Relaxed structures from a DFT study of these cases:
- Mo(C6H6)2 adsorbed on a full inhibitor layer of (dimethylamino)trimethylsilane (bound by SiMe3(NMe2) → SiC5H14N* + ½ H2; 2.0 per nm²) on bare Mo(110)
- the reaction Mo(C6H6)2 → C12H11Mo* + H* (by C-H scission) at a full inhibitor layer of (dimethylamino)trimethylsilane (bound by SiMe3(NMe2) → SiC5H14N* + ½ H2; 2.0 per nm²) on bare Mo(110)
- Mo(C6H6)2 adsorbed on a full inhibitor layer of (dimethylamino)trimethylsilane (bound by SiMe3(NMe2) → SiC5H14N* + ½ H2; 2.0 per nm²), less one molecule per cell, on bare Mo(110)
- the reaction Mo(C6H6)2 → C12H11Mo* + H* (by C-H scission) at a full inhibitor layer of (dimethylamino)trimethylsilane (bound by SiMe3(NMe2) → SiC5H14N* + ½ H2; 2.0 per nm²), less one molecule per cell, on bare Mo(110)

They can include metastable forms and reference structures, such as a clean host or a free molecule. Learned potentials proposed many of the starting structures, and made any amorphous part.

A slab (C27H54Mo89N3Si3), relaxed in r2SCAN+rVV10 with the first 44 atoms held:
176
Lattice="12.9631 0 0 -6.1003 11.8623 0 0 0 30" pbc="T T F"
Mo 6.482 0 6
Mo 9.15 0.539 6
Mo 11.819 1.078 6
Mo 1.525 1.618 6
Mo 4.194 2.157 6
Mo 6.863 2.696 6
Mo 9.532 3.235 6
Mo -0.762 3.774 6
Mo 1.906 4.314 6
Mo 4.575 4.853 6
Mo 7.244 5.392 6
Mo -3.05 5.931 6
Mo -0.381 6.47 6
Mo 2.288 7.01 6
Mo 4.957 7.549 6
Mo 7.625 8.088 6
Mo -2.669 8.627 6
Mo 0 9.166 6
Mo 2.669 9.706 6
Mo 5.338 10.245 6
Mo -4.957 10.784 6
Mo -2.288 11.323 6
Mo 0 0 8.223
Mo 2.669 0.539 8.223
Mo 5.338 1.078 8.223
Mo 8.007 1.618 8.223
Mo 10.676 2.157 8.223
Mo 0.381 2.696 8.223
Mo 3.05 3.235 8.223
Mo 5.719 3.774 8.223
Mo 8.388 4.314 8.223
Mo -1.906 4.853 8.223
Mo 0.763 5.392 8.223
Mo 3.431 5.931 8.223
Mo 6.1 6.47 8.223
Mo 8.769 7.01 8.223
Mo -1.525 7.549 8.223
Mo 1.144 8.088 8.223
Mo 3.813 8.627 8.223
Mo 6.482 9.166 8.223
Mo -3.813 9.706 8.223
Mo -1.144 10.245 8.223
Mo 1.525 10.784 8.223
Mo 4.194 11.323 8.223
Mo 6.878 2.72 10.443
Mo -0.746 3.783 10.434
Mo 7.599 8.097 10.417
Mo 5.352 10.244 10.435
Mo -2.267 11.312 10.441
Mo 6.482 0.007 10.471
Mo 9.143 0.525 10.456
Mo 11.817 1.077 10.471
Mo 1.528 1.607 10.459
Mo 4.184 2.141 10.472
Mo 9.535 3.233 10.468
Mo 1.914 4.331 10.477
Mo 4.597 4.86 10.456
Mo 7.25 5.398 10.463
Mo 9.895 5.917 10.458
Mo -0.394 6.47 10.473
Mo 2.281 7.007 10.473
Mo 4.945 7.529 10.465
Mo -2.677 8.618 10.466
Mo 0.006 9.175 10.46
Mo 2.674 9.708 10.472
Mo -4.939 10.801 10.473
Mo 5.299 1.059 12.577
Mo 8.036 1.585 12.592
Mo 10.717 2.209 12.569
Mo 0.41 2.678 12.613
Mo 3.078 3.233 12.555
Mo 5.758 3.782 12.589
Mo -1.936 4.867 12.584
Mo 6.137 6.498 12.604
Mo 8.796 6.962 12.581
Mo -1.548 7.609 12.601
Mo 1.166 8.108 12.601
Mo 3.822 8.632 12.586
Mo 6.472 9.175 12.551
Mo -3.845 9.708 12.574
Mo -1.172 10.269 12.599
Mo 4.175 11.34 12.635
Mo 6.829 11.833 12.639
Mo 2.622 0.561 12.685
Mo 0.751 5.363 12.67
Mo 3.426 5.971 12.745
Mo 1.514 10.774 12.7
Mo 8.348 4.235 12.769
H 4.226 4.378 13.649
C -2.754 6.507 14.341
C 8.634 0.031 14.385
C 1.143 0.956 14.442
H 9.781 0.066 14.513
H 8.369 1.137 14.53
C 2.088 5.671 14.485
H -2.103 5.595 14.558
H 1.417 7.756 14.649
H 0.267 0.276 14.696
H 0.702 1.972 14.671
H -2.156 7.317 14.819
H 2.529 3.576 14.915
C 1.126 6.704 14.861
H -4.044 9.227 14.982
C 1.835 4.392 15.118
H 6.342 6.484 15.111
H -1.723 9.989 15.063
N 8.492 4.319 15.157
H 6.376 4.443 15.263
H 9.419 2.436 15.431
H 7.193 7.98 15.426
H 4.297 1.816 15.537
H 7.038 2.826 15.455
H 10.538 3.791 15.466
Si 8.81 6.062 15.522
H 0.443 9.665 15.485
C 7.195 3.874 15.707
C 7.156 6.929 15.7
C 9.54 3.466 15.767
H 5.321 10.756 15.814
C 0.198 6.542 15.944
H 4.173 9.429 15.924
C -4.219 9.759 15.948
H 7.698 10.072 15.947
Si 2.155 0.615 16.027
C -1.957 10.467 16.046
C 0.851 4.196 16.12
H 1.89 8.88 16.112
N -3.329 10.866 16.117
H -1.281 11.309 16.167
Si 2.134 11.325 16.164
H -0.393 7.389 16.272
C 1.217 9.723 16.253
C 3.591 1.754 16.371
H 6.328 0.993 16.488
C 0.036 5.272 16.544
C 4.632 10.237 16.502
H 3.258 2.767 16.6
H 0.763 3.235 16.608
H -4.085 9.011 16.741
H 7.169 3.986 16.803
Mo 2.18 5.88 16.805
H 6.867 6.856 16.755
H 4.859 7.387 16.767
H -1.727 9.716 16.817
H 9.468 3.486 16.862
H 10.923 1.028 17.048
C 7.215 0.74 17.07
H 5.074 4.916 17.103
N 3.624 11.127 17.05
H 0.759 9.613 17.241
H 4.113 1.375 17.255
H 7.742 1.669 17.28
C 9.484 6.149 17.281
H 5.231 9.789 17.308
H 0.244 1.536 17.443
H -0.66 5.127 17.36
H -2.52 5.65 17.398
C 4.175 6.87 17.424
C 0.959 0.713 17.48
H -5.73 11.656 17.541
C 4.288 5.471 17.597
H -3.343 7.194 17.573
C 10.341 0.386 17.731
H 3.055 8.664 17.911
H 6.88 0.317 18.021
H 8.779 5.709 17.993
C 3.127 7.591 18.035
H 9.592 1.001 18.228
H 1.526 0.795 18.412
C 3.343 4.789 18.413
H 11.037 0.023 18.496
H 3.425 3.721 18.567
C 2.177 6.907 18.836
C 2.306 5.515 19.046
H 1.361 7.452 19.294
H 1.572 4.988 19.644

A slab (C15H42Mo88N3Si3), relaxed in r2SCAN+rVV10 with the first 44 atoms held:
151
Lattice="12.9631 0 0 -6.1003 11.8623 0 0 0 25" pbc="T T F"
Mo 6.482 0 6
Mo 9.15 0.539 6
Mo 11.819 1.078 6
Mo 1.525 1.618 6
Mo 4.194 2.157 6
Mo 6.863 2.696 6
Mo 9.532 3.235 6
Mo -0.762 3.774 6
Mo 1.906 4.314 6
Mo 4.575 4.853 6
Mo 7.244 5.392 6
Mo -3.05 5.931 6
Mo -0.381 6.47 6
Mo 2.288 7.01 6
Mo 4.957 7.549 6
Mo 7.625 8.088 6
Mo -2.669 8.627 6
Mo 0 9.166 6
Mo 2.669 9.706 6
Mo 5.338 10.245 6
Mo -4.957 10.784 6
Mo -2.288 11.323 6
Mo 0 0 8.223
Mo 2.669 0.539 8.223
Mo 5.338 1.078 8.223
Mo 8.007 1.618 8.223
Mo 10.676 2.157 8.223
Mo 0.381 2.696 8.223
Mo 3.05 3.235 8.223
Mo 5.719 3.774 8.223
Mo 8.388 4.314 8.223
Mo -1.906 4.853 8.223
Mo 0.763 5.392 8.223
Mo 3.431 5.931 8.223
Mo 6.1 6.47 8.223
Mo 8.769 7.01 8.223
Mo -1.525 7.549 8.223
Mo 1.144 8.088 8.223
Mo 3.813 8.627 8.223
Mo 6.482 9.166 8.223
Mo -3.813 9.706 8.223
Mo -1.144 10.245 8.223
Mo 1.525 10.784 8.223
Mo 4.194 11.323 8.223
Mo -0.756 3.784 10.416
Mo 7.602 8.1 10.433
Mo 5.352 10.242 10.442
Mo -2.265 11.315 10.44
Mo 6.486 0.004 10.466
Mo 9.146 0.527 10.462
Mo 11.823 1.08 10.475
Mo 1.536 1.612 10.463
Mo 4.194 2.142 10.465
Mo 6.878 2.717 10.459
Mo 9.533 3.231 10.479
Mo 1.906 4.322 10.469
Mo 4.578 4.853 10.455
Mo 7.247 5.394 10.474
Mo 9.893 5.924 10.468
Mo -0.394 6.473 10.466
Mo 2.28 7.016 10.457
Mo 4.951 7.537 10.459
Mo -2.686 8.62 10.469
Mo -0.003 9.166 10.453
Mo 2.678 9.707 10.467
Mo -4.94 10.801 10.475
Mo 5.3 1.084 12.58
Mo 8.047 1.571 12.625
Mo 10.713 2.21 12.572
Mo 0.422 2.714 12.602
Mo 3.104 3.308 12.596
Mo 5.734 3.763 12.588
Mo -1.914 4.868 12.583
Mo 0.784 5.393 12.602
Mo 3.437 5.929 12.607
Mo 6.124 6.448 12.604
Mo 8.795 6.962 12.605
Mo -1.52 7.609 12.629
Mo 1.136 8.086 12.599
Mo 3.819 8.599 12.582
Mo 6.485 9.16 12.557
Mo -3.829 9.718 12.589
Mo -1.181 10.267 12.588
Mo 1.511 10.742 12.65
Mo 4.192 11.34 12.629
Mo 6.819 11.838 12.641
Mo 2.619 0.578 12.668
Mo 8.352 4.214 12.79
C 1.115 1.134 14.343
C -2.706 6.474 14.329
C 2.522 11.742 14.369
H 0.636 2.162 14.545
H -2.067 5.548 14.54
H 3.656 11.799 14.537
H 8.299 0.94 14.62
H 0.267 0.44 14.661
H -2.08 7.264 14.817
N 8.536 4.292 15.201
H 6.474 6.621 15.167
H 1.471 8.489 15.342
H -4.415 9.728 15.344
H -2.021 10.284 15.305
H 4.377 1.954 15.438
H 9.414 2.38 15.425
H 10.578 3.699 15.435
H 6.419 4.436 15.388
H 7.081 2.815 15.587
Si 8.908 6.027 15.574
H 4.892 9.086 15.561
H 0.057 9.513 15.551
H 7.415 8.011 15.667
H 3.238 3.239 15.807
C 9.581 3.403 15.767
C 7.251 3.869 15.81
C 7.29 6.941 15.825
Si 2.091 1.068 15.989
C 1.047 9.294 15.952
Si 2.116 10.822 16.006
C 3.547 2.227 16.092
H 5.3 11.49 16.13
H 3.485 8.281 16.273
C -4.465 10.25 16.324
C -2.161 10.834 16.26
H -1.439 11.647 16.28
C 4.235 9.051 16.449
H 7.474 10.609 16.444
N -3.508 11.325 16.39
H 6.569 0.712 16.558
N 3.618 10.335 16.726
H 9.55 3.417 16.864
H 7.266 4.002 16.902
H 6.959 6.782 16.859
H 0.462 2.635 17.011
H 0.934 8.914 16.974
C 4.623 11.342 16.991
C 7.391 0.237 17.1
H 3.904 2.267 17.127
H -4.271 9.504 17.107
H -1.923 10.138 17.077
H 10.266 0.444 17.224
H -0.017 0.97 17.333
C 0.841 1.641 17.266
H -2.223 5.665 17.26
C 9.751 6.128 17.252
H 4.852 8.736 17.301
H 8.079 1.033 17.397
H -3.078 7.185 17.503
H 5.239 11.05 17.852
H 0.884 11.648 18.007
H 9.152 5.682 18.051
H 1.301 1.697 18.256

A slab (C22H40Mo89N2Si2), relaxed in r2SCAN+rVV10 with the first 44 atoms held:
155
Lattice="12.9631 0 0 -6.1003 11.8623 0 0 0 25" pbc="T T F"
Mo 6.482 0 6
Mo 9.15 0.539 6
Mo 11.819 1.078 6
Mo 1.525 1.618 6
Mo 4.194 2.157 6
Mo 6.863 2.696 6
Mo 9.532 3.235 6
Mo -0.762 3.774 6
Mo 1.906 4.314 6
Mo 4.575 4.853 6
Mo 7.244 5.392 6
Mo -3.05 5.931 6
Mo -0.381 6.47 6
Mo 2.288 7.01 6
Mo 4.957 7.549 6
Mo 7.625 8.088 6
Mo -2.669 8.627 6
Mo 0 9.166 6
Mo 2.669 9.706 6
Mo 5.338 10.245 6
Mo -4.957 10.784 6
Mo -2.288 11.323 6
Mo 0 0 8.223
Mo 2.669 0.539 8.223
Mo 5.338 1.078 8.223
Mo 8.007 1.618 8.223
Mo 10.676 2.157 8.223
Mo 0.381 2.696 8.223
Mo 3.05 3.235 8.223
Mo 5.719 3.774 8.223
Mo 8.388 4.314 8.223
Mo -1.906 4.853 8.223
Mo 0.763 5.392 8.223
Mo 3.431 5.931 8.223
Mo 6.1 6.47 8.223
Mo 8.769 7.01 8.223
Mo -1.525 7.549 8.223
Mo 1.144 8.088 8.223
Mo 3.813 8.627 8.223
Mo 6.482 9.166 8.223
Mo -3.813 9.706 8.223
Mo -1.144 10.245 8.223
Mo 1.525 10.784 8.223
Mo 4.194 11.323 8.223
Mo 6.48 0.004 10.448
Mo -0.743 3.78 10.425
Mo 4.585 4.829 10.428
Mo 7.613 8.107 10.426
Mo -0.021 9.178 10.417
Mo 2.659 9.717 10.448
Mo 9.156 0.552 10.455
Mo 11.815 1.079 10.455
Mo 1.526 1.618 10.465
Mo 4.163 2.124 10.487
Mo 6.881 2.707 10.477
Mo 9.536 3.245 10.481
Mo 1.915 4.315 10.492
Mo 7.251 5.394 10.49
Mo 9.894 5.912 10.461
Mo -0.372 6.471 10.472
Mo 2.294 7.006 10.466
Mo 4.96 7.527 10.451
Mo -2.677 8.61 10.461
Mo 5.323 10.245 10.456
Mo -4.938 10.791 10.488
Mo -2.304 11.312 10.461
Mo -1.145 10.252 12.532
Mo 1.492 10.78 12.537
Mo 5.335 1.077 12.564
Mo 8.031 1.614 12.581
Mo 10.717 2.14 12.59
Mo 0.372 2.653 12.597
Mo 3.079 3.247 12.613
Mo 5.691 3.777 12.575
Mo -1.949 4.848 12.58
Mo 6.092 6.439 12.552
Mo 8.784 6.947 12.609
Mo -1.478 7.603 12.561
Mo 1.137 8.142 12.637
Mo 6.476 9.167 12.614
Mo -3.823 9.649 12.607
Mo 4.216 11.305 12.628
Mo 6.832 11.802 12.588
Mo 3.439 5.923 12.676
Mo 3.831 8.652 12.696
Mo 2.658 0.505 12.846
Mo 0.763 5.453 12.758
Mo 8.397 4.293 12.852
C 1.919 2.263 14.367
C 9.609 5.584 14.372
H 0.041 4.933 14.52
H -2.224 5.495 14.507
H 0.908 2.757 14.573
H 9.411 6.691 14.581
C 5.009 8.818 14.562
C 3.943 9.824 14.575
H 2.651 3.075 14.662
Mo 2.272 7.022 14.7
H 6.052 9.205 14.731
H 7.35 1.483 14.804
H 4.276 10.883 14.754
H 5.689 3.214 14.919
H -0.959 7.251 15.026
H -2.91 9.495 15.086
N 7.761 3.517 15.219
C 0.589 5.712 15.203
H 5.437 6.768 15.183
C 4.678 7.548 15.235
H 1.864 10.099 15.225
H -1.087 11.007 15.16
N -3.121 11.585 15.244
H 9.049 1.83 15.272
C 2.702 9.403 15.259
H -4.586 10.06 15.29
H 4.749 0.879 15.383
H 6.137 4.856 15.447
H 6.621 11.71 15.363
C 8.01 2.095 15.464
C 6.368 3.802 15.572
C -3.553 10.229 15.601
C -0.257 6.775 15.707
C -1.721 11.75 15.662
Si 1.923 1.051 15.773
Si 8.985 4.665 15.847
H 10.928 3.144 15.876
H 2.173 4.391 15.933
C 0.226 0.408 16.181
C 1.512 5.203 16.199
C 3.793 7.534 16.344
H -0.432 1.253 16.406
C 2.76 8.501 16.358
H 7.746 1.801 16.491
H 6.143 3.5 16.607
C 10.388 3.722 16.633
H 7.489 6.518 16.575
H -3.469 10.042 16.683
H -1.614 11.621 16.75
C -0.312 7.129 17.046
H 3.564 2.36 17.146
H -1.867 4.44 17.061
C 8.183 5.831 17.067
H 3.862 6.775 17.113
H 2.001 8.495 17.132
H -5.842 11.624 17.064
C 2.622 1.836 17.327
H -1.006 7.907 17.349
H 10.066 3.045 17.427
H 8.969 6.435 17.53
C 1.417 5.559 17.554
H 1.902 2.567 17.706
H 7.646 5.315 17.866
C 0.507 6.505 17.996
H 2.789 1.098 18.116
H 2.089 5.083 18.26
H 0.44 6.767 19.044

A slab (C22H40Mo89N2Si2), relaxed in r2SCAN+rVV10 with the first 44 atoms held:
155
Lattice="12.9631 0 0 -6.1003 11.8623 0 0 0 25" pbc="T T F"
Mo 6.482 0 6
Mo 9.15 0.539 6
Mo 11.819 1.078 6
Mo 1.525 1.618 6
Mo 4.194 2.157 6
Mo 6.863 2.696 6
Mo 9.532 3.235 6
Mo -0.762 3.774 6
Mo 1.906 4.314 6
Mo 4.575 4.853 6
Mo 7.244 5.392 6
Mo -3.05 5.931 6
Mo -0.381 6.47 6
Mo 2.288 7.01 6
Mo 4.957 7.549 6
Mo 7.625 8.088 6
Mo -2.669 8.627 6
Mo 0 9.166 6
Mo 2.669 9.706 6
Mo 5.338 10.245 6
Mo -4.957 10.784 6
Mo -2.288 11.323 6
Mo 0 0 8.223
Mo 2.669 0.539 8.223
Mo 5.338 1.078 8.223
Mo 8.007 1.618 8.223
Mo 10.676 2.157 8.223
Mo 0.381 2.696 8.223
Mo 3.05 3.235 8.223
Mo 5.719 3.774 8.223
Mo 8.388 4.314 8.223
Mo -1.906 4.853 8.223
Mo 0.763 5.392 8.223
Mo 3.431 5.931 8.223
Mo 6.1 6.47 8.223
Mo 8.769 7.01 8.223
Mo -1.525 7.549 8.223
Mo 1.144 8.088 8.223
Mo 3.813 8.627 8.223
Mo 6.482 9.166 8.223
Mo -3.813 9.706 8.223
Mo -1.144 10.245 8.223
Mo 1.525 10.784 8.223
Mo 4.194 11.323 8.223
Mo 6.48 0.004 10.447
Mo -0.744 3.78 10.425
Mo 4.585 4.83 10.428
Mo 7.613 8.108 10.426
Mo -0.021 9.178 10.417
Mo 2.659 9.717 10.448
Mo 9.156 0.552 10.454
Mo 11.815 1.079 10.456
Mo 1.526 1.618 10.466
Mo 4.163 2.124 10.486
Mo 6.881 2.708 10.476
Mo 9.536 3.245 10.482
Mo 1.914 4.315 10.491
Mo 7.25 5.394 10.49
Mo 9.894 5.912 10.46
Mo -0.373 6.471 10.473
Mo 2.293 7.006 10.465
Mo 4.96 7.527 10.451
Mo -2.677 8.61 10.462
Mo 5.323 10.245 10.456
Mo -4.937 10.791 10.488
Mo -2.304 11.311 10.462
Mo -1.146 10.255 12.535
Mo 1.492 10.781 12.536
Mo 5.332 1.078 12.563
Mo 8.029 1.614 12.581
Mo 10.717 2.139 12.591
Mo 0.374 2.652 12.6
Mo 3.08 3.247 12.61
Mo 5.69 3.777 12.576
Mo -1.948 4.848 12.58
Mo 6.092 6.439 12.551
Mo 8.784 6.945 12.607
Mo -1.477 7.603 12.561
Mo 1.137 8.143 12.638
Mo 6.473 9.167 12.613
Mo -3.824 9.647 12.609
Mo 4.217 11.307 12.631
Mo 6.831 11.804 12.585
Mo 3.438 5.923 12.676
Mo 3.83 8.652 12.696
Mo 0.762 5.451 12.757
Mo 2.659 0.508 12.851
Mo 8.398 4.293 12.852
C 1.933 2.266 14.367
C 9.612 5.585 14.37
H 0.045 4.932 14.516
H -2.222 5.493 14.506
H 0.914 2.743 14.574
H 9.415 6.692 14.578
C 5.005 8.819 14.564
C 3.939 9.825 14.575
H 2.653 3.092 14.654
Mo 2.272 7.024 14.699
H 6.046 9.207 14.733
H 7.372 1.475 14.809
H 4.273 10.884 14.756
H 5.699 3.191 14.924
H -0.96 7.249 15.023
H -3.082 9.458 14.99
H -1.159 10.832 15.143
N 7.769 3.513 15.218
C 0.591 5.713 15.202
H 5.43 6.768 15.186
C 4.672 7.549 15.236
H 1.858 10.098 15.222
N -3.147 11.551 15.235
H 9.068 1.836 15.275
C 2.697 9.402 15.257
H -4.711 10.128 15.287
H 4.803 0.716 15.381
H 6.133 4.841 15.441
H 12.684 0.021 15.451
C 8.028 2.094 15.466
C 6.373 3.789 15.571
C -3.658 10.215 15.556
C -0.258 6.774 15.705
C -1.738 11.615 15.651
Si 1.973 1.068 15.784
Si 8.984 4.67 15.846
H 10.93 3.151 15.899
H 2.176 4.394 15.934
C 1.512 5.204 16.2
C 0.268 0.5 16.27
C 3.788 7.537 16.347
C 2.755 8.503 16.359
H 7.766 1.802 16.495
H -0.317 1.371 16.58
H 6.153 3.493 16.609
C 10.385 3.737 16.647
H 7.481 6.525 16.552
H -3.537 9.973 16.624
H -1.639 11.465 16.737
H 3.729 2.331 17.045
C -0.314 7.128 17.044
H -1.874 4.46 17.073
C 8.171 5.841 17.054
H 3.858 6.782 17.118
H 1.997 8.5 17.134
H -5.793 11.666 17.113
C 2.778 1.85 17.286
H -1.008 7.906 17.345
H 10.059 3.067 17.446
H 8.953 6.449 17.52
C 1.416 5.562 17.554
H 2.108 2.616 17.686
H 7.627 5.33 17.852
C 0.505 6.507 17.995
H 2.958 1.122 18.082
H 2.09 5.088 18.261
H 0.44 6.773 19.043

A slab (C22H40Mo89N2Si2), relaxed in r2SCAN+rVV10 with the first 44 atoms held:
155
Lattice="12.9631 0 0 -6.1003 11.8623 0 0 0 25" pbc="T T F"
Mo 6.482 0 6
Mo 9.15 0.539 6
Mo 11.819 1.078 6
Mo 1.525 1.618 6
Mo 4.194 2.157 6
Mo 6.863 2.696 6
Mo 9.532 3.235 6
Mo -0.762 3.774 6
Mo 1.906 4.314 6
Mo 4.575 4.853 6
Mo 7.244 5.392 6
Mo -3.05 5.931 6
Mo -0.381 6.47 6
Mo 2.288 7.01 6
Mo 4.957 7.549 6
Mo 7.625 8.088 6
Mo -2.669 8.627 6
Mo 0 9.166 6
Mo 2.669 9.706 6
Mo 5.338 10.245 6
Mo -4.957 10.784 6
Mo -2.288 11.323 6
Mo 0 0 8.223
Mo 2.669 0.539 8.223
Mo 5.338 1.078 8.223
Mo 8.007 1.618 8.223
Mo 10.676 2.157 8.223
Mo 0.381 2.696 8.223
Mo 3.05 3.235 8.223
Mo 5.719 3.774 8.223
Mo 8.388 4.314 8.223
Mo -1.906 4.853 8.223
Mo 0.763 5.392 8.223
Mo 3.431 5.931 8.223
Mo 6.1 6.47 8.223
Mo 8.769 7.01 8.223
Mo -1.525 7.549 8.223
Mo 1.144 8.088 8.223
Mo 3.813 8.627 8.223
Mo 6.482 9.166 8.223
Mo -3.813 9.706 8.223
Mo -1.144 10.245 8.223
Mo 1.525 10.784 8.223
Mo 4.194 11.323 8.223
Mo 6.48 0.007 10.446
Mo 9.154 0.548 10.446
Mo -0.74 3.783 10.434
Mo 4.588 4.831 10.425
Mo 7.615 8.108 10.428
Mo -0.023 9.179 10.41
Mo 2.658 9.715 10.446
Mo 11.814 1.079 10.458
Mo 1.528 1.619 10.464
Mo 4.166 2.124 10.485
Mo 6.882 2.707 10.474
Mo 9.538 3.247 10.492
Mo 1.924 4.306 10.469
Mo 7.253 5.398 10.492
Mo 9.898 5.912 10.467
Mo -0.379 6.471 10.468
Mo 2.295 6.998 10.468
Mo 4.96 7.529 10.454
Mo -2.68 8.612 10.46
Mo 5.322 10.244 10.456
Mo -4.938 10.793 10.49
Mo -2.303 11.312 10.46
Mo 6.099 6.443 12.549
Mo -1.146 10.264 12.528
Mo 1.496 10.789 12.54
Mo 5.324 1.082 12.565
Mo 8.02 1.61 12.581
Mo 10.7 2.113 12.595
Mo 0.389 2.683 12.628
Mo 3.075 3.253 12.601
Mo 5.689 3.776 12.573
Mo -1.932 4.854 12.647
Mo 8.793 6.949 12.611
Mo -1.478 7.593 12.555
Mo 1.14 8.159 12.616
Mo 6.472 9.165 12.622
Mo -3.83 9.65 12.603
Mo 4.212 11.304 12.636
Mo 6.829 11.807 12.578
Mo 3.431 5.932 12.67
Mo 3.841 8.656 12.709
Mo 8.394 4.297 12.836
Mo 0.733 5.46 12.783
Mo 2.66 0.52 12.856
H -1.207 3.258 13.701
C 1.98 2.277 14.375
C 9.592 5.598 14.392
H 0.981 2.788 14.58
H -2.253 5.528 14.572
H 9.375 6.7 14.595
Mo 2.245 7.067 14.647
C 4.996 8.814 14.585
C 3.942 9.833 14.596
H 2.72 3.082 14.668
H 7.363 1.478 14.793
H -0.927 7.531 14.766
H 6.041 9.181 14.766
H 4.292 10.888 14.767
H 5.668 3.175 14.897
C 0.438 5.809 14.96
H -3.09 9.45 15.02
H -1.164 10.838 15.139
N 7.731 3.518 15.218
H 5.368 6.742 15.167
C 4.625 7.536 15.224
H 1.868 10.14 15.239
N -3.157 11.545 15.244
H 9.052 1.858 15.279
C 2.695 9.431 15.276
H -4.721 10.123 15.289
H 4.789 0.716 15.41
H 6.08 4.826 15.43
H 6.598 11.856 15.418
C 8.006 2.101 15.46
C -0.347 6.907 15.458
C 6.33 3.776 15.556
C -3.672 10.212 15.572
C -1.749 11.608 15.662
Si 1.971 1.07 15.783
H 1.848 4.359 15.786
Si 8.926 4.688 15.858
H 10.866 3.165 15.99
C 1.181 5.178 16.022
C 0.25 0.519 16.23
C 3.726 7.512 16.33
C 2.718 8.505 16.356
H -0.351 1.402 16.472
H 7.735 1.797 16.483
H 7.414 6.561 16.487
H 6.099 3.471 16.589
H -3.567 9.982 16.644
C 10.306 3.771 16.707
H -1.648 11.438 16.745
C -0.533 7.205 16.807
C 8.082 5.88 17.022
H 3.709 2.314 17.092
H -1.958 4.5 17.13
H 3.77 6.731 17.079
H -1.204 8.015 17.078
H 1.944 8.499 17.114
H -5.837 11.731 17.109
C 2.749 1.838 17.306
C 1.015 5.486 17.379
H 9.957 3.122 17.514
H 8.855 6.489 17.501
H 2.073 2.609 17.687
H 7.509 5.387 17.811
C 0.141 6.484 17.791
H 2.9 1.109 18.106
H 1.589 4.932 18.116
H 0.003 6.708 18.842
